Relaxed point defects in Ga3PtNi2 (Cmmm)

Each is one defect in a periodic cell, named by the atoms that it adds and removes. Nearby atoms may have rearranged, and its site needn't be the most stable one. Unless it was free, the lattice is the bulk crystal's, which may come from another functional.

One interstitial He atom (Ga9HeNi6Pt3), relaxed in r2SCAN with the lattice free:
19
Lattice="2.5189 4.466 4.0652 -2.5189 4.466 -4.0653 -10.0704 0 -4.0684" pbc="T T T"
Ga -7.593 4.466 -4.343
Ni -8.851 2.233 -4.132
Pt -10.111 4.466 -4.141
Pt -5.076 4.466 -4.13
Ni -8.851 6.699 -4.132
Ga -2.558 4.466 -3.918
Ga -7.592 1.613 -2.099
Ga -2.548 1.611 -2.097
Ga -5.084 2.855 -2.098
He -7.592 4.466 -2.099
Ga -5.084 6.077 -2.098
Ga -7.592 7.319 -2.099
Ga -2.548 7.321 -2.097
Ni -3.816 2.233 -0.077
Ni -1.298 2.233 -0.054
Pt -5.072 4.466 -0.058
Ga -2.557 4.466 -0.065
Ni -3.816 6.699 -0.077
Ni -1.298 6.699 -0.054
